Relaxed point defects in Pd2CuIn (I4/mmm)

Each is one defect in a periodic cell, named by the atoms that it adds and removes. Nearby atoms may have rearranged, and its site needn't be the most stable one. Unless it was free, the lattice is the bulk crystal's, which may come from another functional.

One Pd vacancy (Cu12In12Pd23), relaxed in r2SCAN:
47
Lattice="-4.095 4.095 -7.2637 -6.1426 -6.1426 -3.6318 -6.1426 6.1426 3.6318" pbc="T T T"
In -10.239 1.936 -7.358
In -10.229 -1.969 -7.332
Cu -8.167 -0.017 -7.274
In -6.13 2.036 -7.271
Cu -4.096 4.085 -7.24
Pd -10.232 -0.014 -5.457
Pd -12.261 2.024 -5.473
Pd -8.213 2.025 -5.49
Pd -10.235 4.067 -5.513
Pd -12.293 6.133 -5.476
Pd -8.181 6.131 -5.456
Pd -8.182 -2.041 -5.446
Pd -6.13 0.008 -5.436
Pd -4.098 2.058 -5.435
Pd -14.318 4.079 -5.448
Pd -6.156 4.083 -5.443
In -8.103 -4.082 -3.556
Cu -10.232 -2.035 -3.628
Cu -6.152 -2.028 -3.613
In -8.194 0.026 -3.617
In -4.087 0.026 -3.603
Cu -14.321 2.057 -3.641
Cu -10.239 2.051 -3.635
Cu -6.153 2.052 -3.622
In -12.256 4.093 -3.643
In -8.226 4.07 -3.635
Cu -10.241 6.124 -3.641
Cu -6.16 6.133 -3.646
In -8.202 8.178 -3.631
Pd -8.209 -2.03 -1.813
Pd -4.078 -2.036 -1.814
Pd -10.264 0.027 -1.797
Pd -6.142 -0.005 -1.795
Pd -2.023 0.033 -1.786
Pd -12.29 2.064 -1.808
Pd -8.22 2.055 -1.767
Pd -4.062 2.083 -1.81
Pd -10.248 4.092 -1.766
Pd -6.14 4.099 -1.849
Pd -8.208 6.134 -1.814
Cu -8.202 -0.008 -0.005
Cu -4.082 0.005 -0.009
In -6.129 2.06 -0.017
Cu -8.186 4.107 0.007
In -6.147 6.142 -0.006
In -10.344 2.047 0.087
Pd -6.141 4.087 1.806

One Cu vacancy (Cu11In12Pd24), relaxed in r2SCAN:
47
Lattice="-4.095 4.095 -7.2637 -6.1426 -6.1426 -3.6318 -6.1426 6.1426 3.6318" pbc="T T T"
Pd -10.238 0.013 -9.036
In -10.234 -2.049 -7.258
Cu -8.179 0.006 -7.251
In -10.238 2.056 -7.254
In -6.085 2.101 -7.267
Cu -8.165 4.094 -7.262
Pd -6.138 0.008 -5.46
Pd -8.176 2.049 -5.456
Pd -12.298 2.051 -5.46
Pd -10.235 4.105 -5.453
Pd -12.295 6.155 -5.458
Pd -8.179 6.151 -5.452
Pd -8.183 -2.059 -5.437
Pd -10.234 0.002 -5.448
Pd -4.099 2.036 -5.41
Pd -14.323 4.098 -5.413
Pd -6.154 4.095 -5.406
In -8.131 -4.149 -3.627
Cu -10.226 -2.058 -3.643
Cu -6.143 -2.07 -3.624
In -8.176 -0.004 -3.639
In -4.106 -0.013 -3.626
Cu -6.146 2.041 -3.614
Cu -2.048 2.048 -3.632
Cu -10.234 2.054 -3.65
In -12.274 4.108 -3.638
In -8.204 4.099 -3.625
Cu -10.237 6.165 -3.64
Cu -6.155 6.153 -3.621
In -8.249 8.244 -3.636
Pd -10.226 0 -1.858
Pd -2.057 -0.003 -1.851
Pd -12.281 2.059 -1.854
Pd -8.201 -2.056 -1.811
Pd -4.085 -2.06 -1.806
Pd -6.145 -0.01 -1.81
Pd -8.205 2.046 -1.808
Pd -4.082 2.044 -1.803
Pd -10.242 4.087 -1.803
Pd -6.146 4.093 -1.816
Pd -8.198 6.154 -1.826
Cu -8.215 0.001 -0.002
In -10.296 1.994 0.003
In -6.142 2.039 -0.009
Cu -8.201 4.09 -0.012
In -6.146 6.144 -0.006
Pd -6.142 4.082 1.772

One In vacancy (Cu12In11Pd24), relaxed in r2SCAN:
47
Lattice="-4.095 4.095 -7.2637 -6.1426 -6.1426 -3.6318 -6.1426 6.1426 3.6318" pbc="T T T"
Pd -10.251 -0.046 -9.004
Cu -8.209 -0.022 -7.263
In -10.231 2.047 -7.261
In -6.12 2.079 -7.232
Cu -12.305 4.107 -7.236
Cu -4.105 4.106 -7.225
Pd -8.241 -2.067 -5.523
Pd -10.23 -0.073 -5.542
Pd -12.283 2.05 -5.45
Pd -8.186 2.05 -5.452
Pd -10.229 4.116 -5.456
Pd -6.147 -0.003 -5.444
Pd -4.103 2.121 -5.353
Pd -14.398 4.107 -5.358
Pd -6.092 4.114 -5.372
Pd -12.27 6.163 -5.444
Pd -8.191 6.16 -5.42
In -8.213 -0.031 -3.664
Cu -10.235 2.024 -3.666
Cu -6.17 -2.08 -3.627
In -4.102 0 -3.634
Cu -6.124 2.069 -3.633
Cu -2.066 2.066 -3.64
In -12.291 4.101 -3.637
In -8.185 4.089 -3.626
Cu -6.124 6.124 -3.624
Cu -10.24 6.166 -3.598
In -8.22 8.22 -3.585
Pd -4.081 2.094 -1.892
Pd -6.077 4.083 -1.906
Pd -8.209 -2.046 -1.786
Pd -4.083 -2.042 -1.806
Pd -10.245 -0.005 -1.815
Pd -6.155 -0.005 -1.826
Pd -2.029 -0.002 -1.846
Pd -12.284 2.03 -1.844
Pd -8.205 2.027 -1.82
Pd -10.246 4.074 -1.808
Pd -8.192 6.14 -1.814
Cu -4.067 0.032 -0.005
In -10.263 2.028 0.035
In -2.048 2.048 0
In -6.117 2.067 -0.035
Cu -8.17 4.083 -0.027
Cu -4.085 4.084 -0.039
In -6.112 6.112 -0.047
Pd -6.136 4.1 1.815
